Relaxed structures: amorphous SiO2/HfO2 with an oxide layer of 50% Po and 50% Ra

Each slab has the added oxide between SiO2 below and HfO2 above. Learned potentials melted, quenched and relaxed it. DFT then relaxed only its middle, for up to 12 steps.

A slab (Hf24O108Po4Ra4Si24), relaxed in r2SCAN:
164
Lattice="10.5 0 0 0 10.5 0 0 0 30" pbc="T T F"
O 8.869 8.301 5.383
O 10.175 5.834 5.504
O 0.759 0.532 5.64
O 6.502 7.397 5.63
O 6.655 10.052 5.633
O 0.396 3.266 5.686
O 6.299 2.237 5.769
O 8.28 4 5.784
O 0.887 8.255 5.944
Si 7.415 8.677 6.027
Si 10.03 7.358 6.071
Si 9.808 4.388 6.178
O 5.803 4.938 6.182
Si 6.811 3.659 6.376
Si 0.844 1.93 6.491
Si 6.358 0.833 6.614
Si 0.954 9.727 6.626
Si 6.037 6.415 6.825
O 2.39 1.992 7.054
O 4.859 0.7 7.33
O 2.43 9.941 7.294
O 7.738 0.859 7.513
O 4.779 7.23 7.467
O 9.678 7.114 7.634
O 10.159 9.803 7.648
O 10.222 1.77 7.69
O 7.6 8.695 7.669
Si 3.263 0.778 7.764
O 9.866 4.404 7.793
O 6.827 3.411 7.972
O 7.197 6.24 7.984
Si 9.21 0.554 8.159
Si 8.287 7.394 8.402
O 2.878 5.903 8.534
O 4.265 3.652 8.791
Si 3.914 7.117 8.81
O 1.593 3.696 9.223
Si 0 4.094 9.241
O 3.117 1.173 9.286
Si 5.787 3.291 9.255
Si 2.993 4.495 9.352
O 3.121 8.405 9.372
O 9.272 0.283 9.76
O 8.558 7.597 9.935
O 5.559 1.854 10.045
O 5.015 6.769 9.987
O 9.552 3.048 10.073
O 0.044 5.432 10.177
O 6.171 4.413 10.389
Si 4.068 1.309 10.579
O 1.347 9.954 10.588
Si 2.776 9.155 10.797
O 3.537 4.886 10.868
Si 5.07 5.489 10.974
O 4.027 10.239 11.034
Si 10.332 10.402 10.966
Si 8.718 7.886 11.512
O 3.404 2.223 11.703
Si 9.491 2.635 11.662
Si 0.047 5.45 11.792
O 9.713 9.131 11.764
O 10.363 1.273 11.867
O 7.284 7.975 12.149
O 2.843 8.206 12.068
O 9.4 6.539 12.18
O 8.039 2.512 12.357
O 10.113 3.983 12.388
O 1.381 5.877 12.51
O 5.475 5.856 12.497
Po 5.832 9.36 12.789
O 7.425 0.165 12.864
O 5.947 3.223 13.33
Po 7.305 4.997 13.283
Si 6.852 1.685 13.353
O 5.271 1.01 13.465
Hf 3.887 2.698 13.596
Po 2.903 6.537 13.635
O 3.32 4.575 14.096
O 7.832 6.655 14.444
O 5.521 8.704 14.609
O 7.42 1.717 14.937
O 3.056 1.733 15.016
O 1.663 7.113 15.119
O 7.335 4.332 15.2
Po 9.836 7.137 15.192
Si 7.473 2.934 16.035
O 9.858 5.389 16.079
Ra 5.081 0.345 16.301
Ra 0.659 1.586 16.528
Ra 6.071 6.39 16.563
O 8.878 2.972 16.797
O 9.589 8.223 16.843
O 6.197 2.877 17.029
O 4.999 8.355 17.548
Ra 2.314 8.13 17.783
Hf 9.571 4.657 17.962
O 0.5 3.38 18.425
O 0.042 10.38 18.401
O 4.678 5.184 18.61
O 0.273 6.11 18.582
O 7.699 5 18.697
O 7.438 7.576 18.72
O 7.613 10.08 18.846
O 4.28 10.293 18.842
Hf 9.217 8.674 18.907
Hf 5.97 3.556 19.01
Hf 5.867 8.903 19.221
O 7.422 2.444 19.666
O 4.545 2.518 19.76
O 0.598 8.447 19.765
O 2.012 1.609 20.03
O 2.615 6.976 20.085
Hf 0.69 0.009 20.328
Hf 7.418 6.221 20.345
Hf 0.728 3.156 20.372
Hf 4.059 5.734 20.404
Hf 3.918 0.802 20.453
Hf 7.904 0.804 20.476
Hf 0.611 6.529 20.501
O 9.138 7.21 20.541
O 5.607 7.27 20.458
O 9.855 1.713 20.561
O 9.834 4.643 20.785
O 2.317 4.508 20.923
O 6.008 4.68 20.891
O 9.301 9.788 20.899
O 5.947 10.254 20.895
O 2.505 9.841 20.998
O 0.691 0.612 22.56
O 4.195 0.608 22.559
O 7.699 0.611 22.564
O 0.695 5.863 22.572
O 4.197 5.858 22.569
O 7.702 5.86 22.568
O 0.698 3.336 22.768
O 4.194 3.331 22.758
O 7.7 3.334 22.763
O 0.699 8.583 22.76
O 4.2 8.581 22.754
O 7.703 8.583 22.758
Hf 5.947 4.449 23.049
Hf 2.449 9.698 23.04
Hf 5.951 9.698 23.043
Hf 9.45 9.702 23.046
Hf 2.448 4.449 23.055
Hf 9.449 4.452 23.056
Hf 4.195 1.86 24.145
Hf 7.697 1.863 24.15
Hf 4.201 7.114 24.15
Hf 0.696 1.86 24.15
Hf 0.7 7.116 24.155
Hf 7.702 7.114 24.15
O 2.445 0.567 24.511
O 5.947 0.567 24.516
O 9.447 0.57 24.52
O 2.449 5.821 24.526
O 5.952 5.819 24.52
O 9.449 5.822 24.53
O 2.449 3.009 24.583
O 5.944 3.009 24.573
O 9.447 3.011 24.582
O 2.452 8.264 24.573
O 5.951 8.261 24.571
O 9.451 8.265 24.578

A slab (Hf24O108Po4Ra4Si24), relaxed in r2SCAN:
164
Lattice="10.5 0 0 0 10.5 0 0 0 30" pbc="T T F"
O 4.819 0.511 5.412
O 2.461 5.691 5.576
O 5.513 8.206 5.564
O 2.208 0.648 5.74
O 7.657 6.452 5.717
O 1.726 8.403 5.679
O 7.354 10.024 5.68
O 10.147 10.12 5.652
O 3.628 3.132 5.766
O 5.112 5.533 5.753
O 10.402 6.494 5.946
Si 5.764 9.775 6.008
Si 3.611 1.467 6.089
Si 3.704 4.766 6.179
Si 6.106 6.777 6.156
Si 1.471 6.856 6.214
Si 1.202 9.896 6.159
Si 8.765 9.824 6.497
Si 8.962 6.721 6.688
O 8.879 8.307 7.093
O 5.441 9.821 7.615
O 8.666 0.412 7.687
O 3.866 1.414 7.689
O 8.414 3.063 7.834
O 3.632 4.993 7.799
O 1.766 6.825 7.823
O 6.324 6.992 7.762
O 1.096 9.805 7.763
O 8.94 5.704 7.968
Si 5.03 0.634 8.506
Si 7.987 1.631 8.483
O 6.371 1.542 8.556
Si 3.048 6.274 8.644
Si 8.961 4.293 8.764
O 4.09 7.516 8.842
O 0.04 3.918 9.125
Si 5.717 7.296 9.238
Si 0.931 10.245 9.339
O 0.567 1.328 9.379
O 6.625 8.439 9.889
O 4.766 0.102 9.992
O 8.367 1.582 10.07
Si 0.599 2.775 10.104
O 2.375 5.919 10.079
O 10.448 9.205 10.068
O 8.194 4.202 10.189
O 2.321 10.134 10.242
O 5.657 6.075 10.322
O 2.067 3.22 10.469
Po 8.397 9.013 10.991
Si 3.6 0.19 11.096
Si 8.544 2.867 11.085
O 4.308 4.167 11.312
O 10.14 2.82 11.437
Po 2.157 7.457 11.368
O 3.666 1.677 11.649
O 9.086 7.207 11.623
Si 3.102 3.183 11.683
Si 4.996 5.569 11.734
O 3.838 6.761 12.172
O 7.621 2.882 12.361
O 0.937 6.335 12.474
O 3.781 9.823 12.482
O 8.983 0.074 12.607
O 7.041 8.924 12.801
Si 10.016 7.048 12.984
O 2.539 3.472 13.149
O 5.758 5.444 13.103
O 1.589 0.332 13.318
O 10.291 8.507 13.605
Si 7.723 10.154 13.582
O 6.758 0.927 13.815
Si 3.068 0.017 13.883
Si 7.624 2.333 13.889
O 9.441 6.223 14.238
Hf 10.42 0.25 14.425
O 9.122 2.087 14.446
O 3.956 1.227 14.579
Ra 5.218 7.554 14.561
Po 0.901 3.576 14.705
Po 4.541 3.252 14.784
O 6.732 3.299 14.791
O 3.078 9.355 15.007
O 8.409 9.849 15.019
O 0.976 1.749 15.453
Hf 9.145 7.923 15.505
O 2.685 4.18 15.628
O 7.379 7.301 15.843
O 0.392 9.523 15.903
O 1.977 6.586 16.137
O 0.552 4.32 16.646
Hf 2.031 8.461 16.636
O 4.984 3.076 16.716
Ra 8.14 4.734 16.655
Si 2.008 5.199 17.046
O 9.856 7.234 17.16
Ra 5.13 0.332 17.276
O 3.974 8.252 17.315
O 3.478 5.126 17.868
O 7.591 2.739 18.405
O 1.279 5.643 18.529
O 1.277 8.653 18.497
O 2.717 2.375 18.645
O 6.087 5.639 18.624
O 6.43 8.924 18.594
Hf 4.867 3.868 18.658
Hf 5.089 7.461 18.826
Ra 0.002 2.297 18.854
Hf 10.283 6.964 19.062
O 9.092 5.283 19.207
O 5.182 2.001 19.413
O 3.717 10.259 19.617
O 8.556 0.459 19.782
O 3.53 7.313 20.029
Hf 7.115 1.974 20.127
O 8.741 7.646 20.122
Hf 2.285 9.061 20.213
Hf 7.555 9.31 20.216
Hf 3.245 1.664 20.297
Hf 2.393 5.382 20.272
Hf 7.497 5.743 20.265
O 3.859 4.034 20.386
O 1.432 0.414 20.655
O 6.621 3.937 20.704
O 1.085 3.971 20.742
O 1.05 7.243 20.714
O 6.249 7.357 20.687
O 6.227 0.231 20.824
O 2.339 2.104 22.345
O 2.334 5.603 22.345
O 2.34 9.117 22.346
O 7.591 2.104 22.363
O 7.586 5.608 22.362
O 7.595 9.114 22.363
O 10.309 2.104 22.549
O 5.061 5.608 22.549
O 10.306 5.603 22.546
O 5.065 2.106 22.555
O 5.066 9.109 22.554
O 10.312 9.106 22.551
Hf 0.926 0.356 22.831
Hf 6.181 0.357 22.849
Hf 0.922 3.854 22.829
Hf 6.177 3.857 22.845
Hf 0.921 7.355 22.828
Hf 6.176 7.357 22.846
Hf 3.586 2.106 23.936
Hf 8.843 2.102 23.946
Hf 3.585 5.605 23.933
Hf 8.84 5.602 23.945
Hf 3.589 9.109 23.934
Hf 8.845 9.104 23.946
O 2.295 0.361 24.307
O 7.549 0.356 24.325
O 2.292 3.857 24.302
O 7.545 3.855 24.319
O 2.292 7.358 24.297
O 7.546 7.357 24.319
O 4.735 0.356 24.368
O 9.992 0.353 24.366
O 4.731 3.859 24.363
O 9.988 3.853 24.364
O 4.731 7.356 24.365
O 9.988 7.35 24.361

A slab (Hf24O108Po4Ra4Si24), relaxed in r2SCAN:
164
Lattice="10.5 0 0 0 10.5 0 0 0 30" pbc="T T F"
O 3.666 2.724 5.449
O 3.032 5.545 5.372
O 1.016 7.548 5.406
O 10.329 9.98 5.597
O 8.821 7.913 5.673
O 4.324 0.111 5.833
O 6.169 8.656 5.797
O 1.853 0.997 5.98
O 6.963 6.157 6.037
O 3.54 8.05 6.034
O 9.912 2.078 6.093
Si 3.625 4.202 6.138
Si 2.386 6.914 6.054
Si 10.304 8.427 6.075
Si 3.38 1.358 6.3
Si 7.364 7.682 6.34
Si 0.332 0.782 6.415
Si 4.714 9.126 6.378
O 7.902 3.769 6.525
O 5.187 4.408 6.506
O 10.488 4.592 6.817
Si 6.7 4.818 6.883
Si 9.413 3.357 6.961
O 2.556 3.998 7.362
O 1.871 6.428 7.537
O 10.494 8.426 7.705
Si 1.29 4.928 7.773
O 3.558 1.579 7.907
O 7.48 7.823 7.94
O 0.295 0.471 8.019
O 4.841 9.188 7.979
O 9.469 2.91 8.521
O 6.757 5.049 8.494
Si 10.331 9.633 8.795
O 4.723 3.605 9.121
O 5.515 0.85 9.334
O 1.002 4.585 9.305
O 8.795 9.679 9.315
Si 4.302 2.01 9.37
Si 7.753 8.42 9.421
Si 5.042 9.809 9.438
Si 6.021 4.302 9.692
Si 8.75 3.26 9.937
O 0.917 9.263 9.95
O 7.121 3.147 10.139
O 6.323 8.938 10.078
O 3.586 9.711 10.209
O 8.522 7.317 10.348
O 9.008 4.756 10.482
O 3.859 2.001 10.9
O 9.385 2.104 10.862
Si 1.346 4.835 10.852
O 5.572 5.296 10.885
Si 2.082 9.937 10.861
O 1.449 0.972 11.017
O 2.888 5.19 11.053
Si 9.329 6.182 11.188
O 0.467 6.145 11.279
Si 0.321 1.976 11.588
O 0.962 3.481 11.707
Si 4.267 5.336 11.884
O 2.172 9.381 12.377
O 4.2 6.768 12.632
O 8.903 6.32 12.714
Po 6.236 2.718 12.833
O 4.445 4.109 12.943
O 10.394 1.388 13.043
O 8.308 9.95 13.014
O 7.177 4.542 13.27
Po 6.346 9.029 13.421
O 5.635 0.648 13.562
Si 9.047 0.684 13.756
Ra 2.943 1.188 13.855
Si 7.88 5.863 13.878
Po 2.749 7.796 13.851
O 7.917 1.855 14.091
O 6.828 7.083 14.083
O 4.278 8.934 14.257
O 5.612 2.879 14.747
O 9.682 0.292 15.187
O 8.583 5.505 15.279
Po 4.98 4.837 15.444
O 3.226 6.264 15.404
O 6.724 9.506 15.526
Hf 6.322 1.111 15.609
O 1.992 8.983 15.684
O 3.267 3.73 15.897
O 4.471 1.038 16.177
O 1.638 1.17 16.556
O 9.75 8.088 16.585
Hf 0.094 9.832 16.699
Ra 9.807 2.75 16.801
O 7.124 2.287 16.915
Hf 2.248 5.364 17.032
O 7.032 7.184 17.029
Si 6.51 8.69 17.036
O 0.347 5.495 17.06
Hf 8.899 6.414 17.086
Hf 3.199 1.986 17.41
O 4.932 8.569 17.362
Hf 3.006 8.933 17.377
O 5.274 4.628 17.478
O 9.476 0.254 18.007
O 2.765 6.985 18.097
O 7.157 9.704 18.087
O 2.245 3.735 18.235
O 8.238 4.554 18.185
O 3.355 0.196 18.449
O 1.274 9.334 18.404
Hf 6.563 3.24 18.598
O 4.91 2.148 18.894
O 8.9 6.861 19.209
O 0.573 1.898 19.293
Hf 8.245 0.113 19.594
O 7.752 1.982 19.572
Ra 4.962 6.651 19.751
Hf 1.349 0.259 19.98
Hf 8.493 5.184 20.071
Ra 0.891 7.228 20.054
Hf 4.568 0.584 20.159
Hf 1.641 3.391 20.176
O 6.607 4.541 20.38
O 2.832 1.798 20.508
O 6.353 10.082 20.535
O 10.277 4.453 20.571
O 10.055 9.894 20.59
O 2.954 4.771 20.651
O 3.098 9.651 20.663
O 1.302 0.642 22.268
O 4.809 0.644 22.263
O 8.312 0.639 22.272
O 1.298 5.89 22.268
O 4.807 5.889 22.264
O 8.303 5.889 22.268
O 4.81 8.62 22.448
O 1.302 3.365 22.457
O 4.805 3.368 22.457
O 8.303 3.361 22.457
O 1.306 8.618 22.46
O 8.312 8.614 22.459
Hf 3.053 4.486 22.75
Hf 10.051 4.484 22.75
Hf 3.059 9.737 22.746
Hf 6.563 9.737 22.746
Hf 6.556 4.486 22.751
Hf 10.059 9.738 22.757
Hf 1.304 1.901 23.849
Hf 4.806 1.902 23.846
Hf 8.305 7.149 23.85
Hf 1.303 7.151 23.849
Hf 4.806 7.154 23.841
Hf 8.305 1.9 23.853
O 3.061 0.613 24.214
O 6.557 0.613 24.216
O 10.059 0.612 24.229
O 3.054 5.865 24.214
O 6.556 5.864 24.22
O 10.053 5.86 24.22
O 3.054 3.054 24.277
O 6.554 3.055 24.281
O 10.053 3.053 24.277
O 3.059 8.304 24.271
O 6.554 8.305 24.272
O 10.056 8.302 24.285

A slab (Hf24O108Po4Ra4Si24), relaxed in r2SCAN:
164
Lattice="10.5 0 0 0 10.5 0 0 0 30" pbc="T T F"
O 9.397 2.346 5.284
O 0.727 4.237 5.317
O 8.346 4.826 5.291
Si 9.644 3.925 5.685
O 1.41 1.772 5.753
O 10.32 10.194 5.774
O 6.551 6.678 5.897
O 3.377 3.662 5.961
Si 10.37 1.303 6.07
Si 1.814 3.294 6.164
O 2.364 9.515 6.278
Si 7.235 5.285 6.407
O 4.699 8.564 6.502
O 6.019 4.172 6.552
Si 0.819 9.331 6.729
O 4.219 6.012 6.822
Si 4.443 4.417 6.945
Si 5.361 7.169 6.889
O 0.429 7.787 7.058
O 9.6 4.135 7.272
Si 3.451 9.07 7.407
O 9.992 1.498 7.651
O 1.483 3.366 7.762
O 7.773 5.666 7.917
O 2.749 7.837 8.244
O 0.869 9.965 8.229
Si 0.24 4.218 8.391
Si 1.226 7.245 8.406
O 5.928 7.349 8.417
O 4.053 10.207 8.41
O 4.112 3.984 8.469
O 0.948 5.666 8.502
Si 10.428 0.563 8.904
Si 7.245 6.654 9.074
O 8.359 7.739 9.448
O 0.483 7.88 9.725
O 9.36 10.123 9.68
Si 4.594 0.184 9.846
O 10.003 3.987 9.813
O 0.791 1.442 9.901
Si 3.907 3.33 9.93
O 4.177 1.741 9.963
Si 9.566 8.556 10.125
O 6.19 0.23 10.16
O 6.894 5.806 10.407
O 2.408 3.408 10.543
O 4.882 4.185 10.91
O 4.023 9.564 10.905
O 4.67 6.948 10.967
Si 1.463 2.216 11.128
Si 5.552 5.615 11.302
Si 9.877 4.122 11.442
Si 4.799 8.385 11.715
O 9.443 8.506 11.735
Si 6.59 0.011 11.751
O 6.391 8.874 11.904
O 0.326 2.941 12.005
O 0.005 5.539 11.966
O 7.958 0.875 12.065
O 2.132 1.125 12.105
O 8.421 3.943 12.073
O 5.587 0.766 12.802
Po 6.959 2.564 12.854
O 5.811 5.586 12.908
O 2.43 6.31 12.95
Si 0.896 6.003 13.24
O 4.273 8.169 13.214
Si 9.925 8.835 13.236
O 0.187 10.241 13.327
Si 1.529 0.664 13.553
O 0.19 7.429 13.761
Po 7.748 6.934 14.185
O 8.606 8.845 14.222
O 3.39 3.961 14.25
Po 4.05 6.276 14.318
O 2.523 10.197 14.298
O 1.296 2.078 14.356
O 0.847 4.813 14.413
Si 1.921 3.555 14.735
O 7.402 2.514 14.765
Po 4.346 9.668 15.121
O 6.06 7.342 15.179
O 3.365 7.934 15.659
O 8.466 6.473 15.934
O 2.037 3.313 16.358
O 0.357 0.162 16.458
Ra 5.332 2.668 16.506
O 3.638 0.489 16.648
O 4.476 5.536 16.696
Ra 0.683 7.973 16.721
O 5.558 9.321 16.895
Hf 1.52 1.416 17.245
Ra 8.948 4.308 17.355
Hf 5.966 7.305 17.437
Ra 8.35 0.292 17.518
Hf 2.996 4.71 17.776
O 1.146 5.329 17.781
O 7.496 8.328 18.384
O 0.064 2.051 18.492
O 7.117 2.642 18.485
O 2.306 0.247 18.644
O 3.373 2.905 18.599
O 6.664 5.774 18.57
Hf 4.302 9.919 18.555
O 4.539 7.844 18.696
O 9.806 6.735 18.832
O 5.873 0.391 19.113
O 1.821 8.045 19.068
O 3.086 5.368 19.636
O 9.968 9.559 19.601
Hf 0.695 5.482 19.771
Hf 8.776 7.967 19.811
O 9.525 4.293 19.94
Hf 1.419 9.849 20.099
Hf 6.462 1.974 20.249
O 5.442 3.836 20.443
Hf 3.232 7.419 20.432
O 3.451 9.421 20.443
Hf 10.191 2.503 20.503
Hf 6.484 5.518 20.502
Hf 3.43 3.232 20.642
O 1.411 3.713 20.623
O 8.349 1.566 20.922
O 4.567 1.591 21.033
O 1.193 1.122 21.052
O 8.135 6.541 21.064
O 4.989 6.584 21.076
O 1.38 6.726 21.145
O 3.067 2.691 22.701
O 6.567 2.693 22.702
O 10.06 2.695 22.703
O 3.066 7.943 22.713
O 6.567 7.945 22.715
O 10.059 7.947 22.716
O 3.068 0.164 22.899
O 6.569 0.165 22.902
O 10.067 0.167 22.902
O 3.069 5.418 22.905
O 6.57 5.418 22.907
O 10.069 5.42 22.909
Hf 1.318 1.28 23.184
Hf 4.82 1.279 23.185
Hf 8.317 1.283 23.187
Hf 1.318 6.532 23.199
Hf 4.82 6.531 23.198
Hf 8.318 6.536 23.202
Hf 3.069 3.942 24.287
Hf 6.569 3.942 24.29
Hf 10.068 3.944 24.291
Hf 3.068 9.198 24.294
Hf 6.568 9.197 24.296
Hf 10.067 9.199 24.297
O 1.317 2.65 24.655
O 4.818 2.649 24.657
O 8.316 2.65 24.662
O 1.322 5.09 24.721
O 4.819 5.089 24.72
O 8.32 5.091 24.722
O 1.315 7.903 24.669
O 4.817 7.902 24.67
O 8.315 7.903 24.677
O 1.319 10.345 24.715
O 4.817 10.345 24.716
O 8.318 10.347 24.718

A slab (Hf24O108Po4Ra4Si24), relaxed in r2SCAN:
164
Lattice="10.5 0 0 0 10.5 0 0 0 30" pbc="T T F"
O 9.19 0.723 5.249
O 6.332 1.3 5.229
O 3.861 0.31 5.392
O 1.359 10.039 5.475
O 3.289 8.157 5.656
O 3.444 5.372 5.808
Si 7.74 1.018 6.003
Si 2.856 9.693 6.038
Si 10.483 0.13 6.121
Si 4.929 1.329 6.082
O 4.402 2.863 6.163
Si 3.821 6.833 6.435
O 5.456 6.79 6.452
O 7.414 4.981 6.722
O 1.947 3.514 6.808
Si 3.469 4.04 6.758
O 8.003 7.577 6.818
O 7.447 10.14 6.785
O 0.426 1.409 6.991
O 7.867 2.301 6.99
O 9.841 3.925 6.956
O 9.927 9.384 6.994
Si 6.879 6.454 7.147
Si 0.567 2.962 7.382
Si 8.284 3.799 7.417
Si 8.409 9.022 7.423
O 5.157 0.792 7.616
O 3.045 9.826 7.668
O 3.082 6.84 7.913
O 3.98 4.497 8.263
O 5.314 8.679 8.436
Si 4.472 10.071 8.442
O 6.716 6.516 8.766
O 0.556 2.949 9
O 8.104 3.951 9.009
O 8.279 9.181 9.015
Si 3.38 5.698 9.088
Si 5.722 7.494 9.583
O 4.332 0.199 9.925
O 2.181 5.001 9.932
O 9.532 1.013 10.038
O 4.36 6.602 10.027
Si 0.806 4.079 10.126
O 0.188 9.196 10.054
O 6.057 2.367 10.168
O 10.182 5.22 10.203
Si 9.22 9.927 10.153
Si 7.17 3.597 10.428
Po 1.951 8.216 10.353
Si 5.047 1.337 11.021
O 6.298 8.019 10.984
O 8.724 7.101 11.176
Si 9.705 2.044 11.306
O 0.572 3.014 11.346
O 6.603 4.783 11.289
O 8.392 2.951 11.4
Si 9.973 6.169 11.516
O 0.997 6.944 11.536
O 8.389 9.643 11.482
O 3.81 2.14 11.724
Si 7.709 8.209 11.787
O 3.257 8.582 11.849
O 5.872 0.497 12.105
O 9.89 1.167 12.612
O 10.03 5.342 12.871
O 1.998 10.449 13.082
Ra 4.741 5.565 13.241
Po 2.263 2.063 13.349
O 7.598 8.149 13.388
Si 2.943 9.173 13.4
O 10.251 7.864 13.549
O 2.271 4.715 13.741
Hf 1.058 6.258 14.034
O 4.327 9.596 14.11
Si 9.752 1.063 14.231
O 6.076 3.362 14.21
Po 7.935 3.903 14.222
O 2.443 7.835 14.195
Po 5.531 0.866 14.349
Si 8.979 8.412 14.327
O 9.229 10.052 14.572
O 0.637 1.633 14.839
O 3.588 1.816 14.836
O 8.498 1.996 14.768
O 8.712 7.705 15.722
O 0.408 5.86 15.8
O 4.904 5.938 15.887
O 7.794 4.853 16.041
O 6.179 10.384 15.962
Ra 4.35 8.429 16.688
Hf 9.294 6.07 16.974
Ra 2.144 3.699 17.221
Ra 8.849 10.148 17.344
Hf 5.799 5.287 17.462
O 5.166 3.416 17.803
O 10.103 4.482 17.928
O 6.758 7.122 17.898
O 0.3 1.649 18.126
O 9.8 7.504 18.191
O 7.89 1.891 18.604
O 4.365 5.88 18.728
O 7.589 4.583 19.021
Hf 9.529 2.953 19.069
O 0.939 9.559 19.128
Hf 6.189 2.612 19.294
Si 6.526 7.865 19.341
O 5.004 8.512 19.394
O 7.644 9.058 19.428
O 5.339 0.92 19.638
O 1.74 6.401 19.688
Hf 0.278 7.813 19.818
Hf 1.029 0.877 19.908
O 1.182 3.167 19.883
O 9.596 0.995 20.469
Hf 3.697 6.478 20.509
O 9.733 6.107 20.619
O 6.552 6.761 20.552
O 2.812 0.673 20.656
Hf 4.419 10.022 20.782
Hf 0.911 4.852 20.884
Hf 7.881 5.152 20.916
Hf 8.19 10.157 21.036
O 6.449 3.502 21.117
O 9.506 3.678 21.066
O 3.036 8.298 21.143
O 9.632 8.757 21.225
O 2.877 4.902 21.347
O 6.284 9.752 21.526
O 1.006 1.57 22.78
O 4.503 1.571 22.782
O 8.005 1.57 22.781
O 1.007 6.821 22.784
O 4.504 6.82 22.785
O 8.002 6.822 22.785
O 1.004 4.092 22.973
O 4.505 4.092 22.978
O 8.005 4.092 22.976
O 1.004 9.341 22.976
O 4.507 9.344 22.974
O 8.003 9.342 22.979
Hf 2.754 2.974 23.266
Hf 6.254 2.975 23.266
Hf 9.754 2.974 23.265
Hf 2.755 8.225 23.268
Hf 6.253 8.223 23.271
Hf 9.754 8.224 23.27
Hf 1.005 0.309 24.362
Hf 4.506 0.309 24.363
Hf 8.005 0.307 24.364
Hf 1.005 5.557 24.363
Hf 4.504 5.558 24.366
Hf 8.005 5.558 24.364
O 2.753 1.598 24.738
O 6.255 1.592 24.733
O 9.754 1.594 24.734
O 2.754 6.848 24.741
O 6.251 6.843 24.741
O 9.755 6.845 24.738
O 2.752 4.407 24.792
O 6.255 4.403 24.795
O 9.755 4.405 24.793
O 2.756 9.658 24.791
O 6.254 9.652 24.8
O 9.755 9.654 24.796

A slab (Hf24O108Po4Ra4Si24), relaxed in r2SCAN:
164
Lattice="10.5 0 0 0 10.5 0 0 0 30" pbc="T T F"
O 3.067 4.83 5.331
O 4.667 7.1 5.399
O 5.625 4.54 5.451
O 2.52 8.545 5.526
O 5.421 1.825 5.712
O 1.335 2.779 5.741
Si 4.436 5.567 5.845
O 4.965 9.688 5.844
O 0.708 10.421 5.784
O 0.04 7.7 5.861
O 9.241 5.176 5.972
Si 4.02 8.399 6.136
O 3.071 0.876 6.232
O 7.597 3.036 6.21
Si 1.106 8.886 6.244
Si 1.522 1.25 6.346
Si 5.995 3.208 6.316
Si 2.011 4.146 6.373
Si 4.64 0.647 6.478
Si 10.241 6.297 6.639
O 1.077 5.396 6.827
Si 8.636 4.002 6.941
O 4.352 5.691 7.466
O 9.753 3.099 7.682
O 2.792 3.655 7.726
O 5.402 3.393 7.84
O 3.855 8.33 7.765
O 1.115 1.322 7.891
O 1.316 8.785 7.87
O 5.012 0.699 8.062
O 7.817 4.798 8.097
O 9.558 6.74 8.058
Si 4.153 4.334 8.325
Si 10.461 2.067 8.7
Si 2.661 8.774 8.788
Si 8.626 5.834 9.027
O 9.524 0.836 9.171
O 3.134 10.221 9.449
Si 4.728 0.109 9.515
O 7.449 6.596 9.815
O 3.973 4.447 9.895
O 9.648 5.126 10.03
O 5.471 9.275 10.049
O 0.358 2.835 10.1
O 2.32 7.878 10.08
O 7.934 9.696 10.243
O 10.449 8.986 10.252
Si 9.432 10.259 10.384
O 5.098 1.301 10.603
Si 9.945 3.898 11.024
Si 1.145 8.331 11.135
Si 6.692 9.273 11.138
O 5.129 6.236 11.215
Si 6.709 6.449 11.251
O 8.538 3.287 11.546
Si 4.211 4.831 11.508
Po 2.597 1.789 11.57
O 9.672 0.409 11.81
O 0.671 6.997 11.909
O 6.953 7.902 11.935
O 3.176 3.557 12.11
O 5.582 3.963 12.056
O 0.48 4.423 12.143
Si 5.584 1.191 12.22
O 7.515 5.453 12.238
O 1.654 9.434 12.224
O 2.972 5.824 12.298
O 6.282 10.244 12.348
Si 7.213 3.77 12.498
Si 1.357 5.705 12.649
O 4.104 1.109 12.92
O 6.739 2.118 12.889
O 1.311 1.787 13.024
Hf 0.217 10.428 13.446
O 7.915 3.957 14.101
O 1.1 5.872 14.239
Ra 3.29 8.182 14.282
O 9.988 8.862 14.268
Ra 8.196 6.903 14.495
O 9.465 1.146 14.571
O 5.794 8.306 14.915
O 1.532 0.244 15.139
Po 2.421 2.095 15.222
Po 8.038 2.229 15.222
O 1.086 3.468 15.883
Hf 1.06 5.445 16.251
O 2.692 6.457 16.375
Si 5.843 8.112 16.495
O 10.024 6.654 16.784
Ra 9.879 9.517 16.804
O 6.281 6.579 16.909
O 3.131 1.76 17.003
O 9.005 2.503 17.007
O 4.351 8.459 17.195
O 7.007 8.868 17.339
Ra 6.264 2.122 18.103
Po 3.119 7.262 18.406
O 1.167 5.536 18.507
O 4.158 3.589 18.634
O 1.115 0.516 18.698
O 8.396 0.462 18.695
O 8.173 5.601 18.741
O 4.447 0.69 18.894
Hf 9.944 1.799 18.892
Hf 9.977 6.695 18.877
Hf 6.762 7.123 18.859
O 1.075 3.028 19.035
O 4.788 6.298 19.035
Hf 2.893 2.03 19.06
O 0.68 8.296 19.116
O 8.584 8.107 19.458
O 6.19 8.746 19.998
O 3.129 8.761 20.008
O 9.204 3.035 20.156
O 6.322 3.516 20.249
Hf 4.594 4.614 20.296
Hf 1.299 9.822 20.291
Hf 7.99 9.896 20.306
Hf 1.353 4.544 20.377
Hf 4.696 10.006 20.384
Hf 7.977 4.543 20.456
O 9.947 0.355 20.748
O 10.019 5.731 20.739
O 2.81 0.674 20.839
O 2.958 3.341 20.757
O 2.825 5.896 20.759
O 6.506 6.034 20.824
O 6.452 0.632 20.855
O 1.161 4.717 22.477
O 4.658 4.715 22.479
O 8.158 4.716 22.477
O 1.16 9.967 22.475
O 4.658 9.966 22.477
O 8.16 9.966 22.474
O 1.161 1.994 22.67
O 4.66 1.993 22.671
O 8.159 1.993 22.669
O 1.161 7.244 22.671
O 4.66 7.242 22.674
O 8.161 7.243 22.67
Hf 2.91 0.88 22.96
Hf 6.409 0.88 22.959
Hf 9.91 0.881 22.959
Hf 2.909 6.129 22.962
Hf 6.41 6.129 22.962
Hf 9.911 6.13 22.961
Hf 1.161 3.465 24.06
Hf 4.66 3.465 24.061
Hf 8.16 3.465 24.06
Hf 1.16 8.717 24.06
Hf 4.661 8.716 24.061
Hf 8.161 8.716 24.058
O 2.907 4.76 24.437
O 6.41 4.761 24.436
O 9.91 4.759 24.433
O 2.908 10.011 24.434
O 6.411 10.011 24.433
O 9.908 10.01 24.431
O 2.911 2.318 24.485
O 6.41 2.32 24.485
O 9.909 2.318 24.483
O 2.91 7.569 24.486
O 6.412 7.571 24.484
O 9.91 7.569 24.485
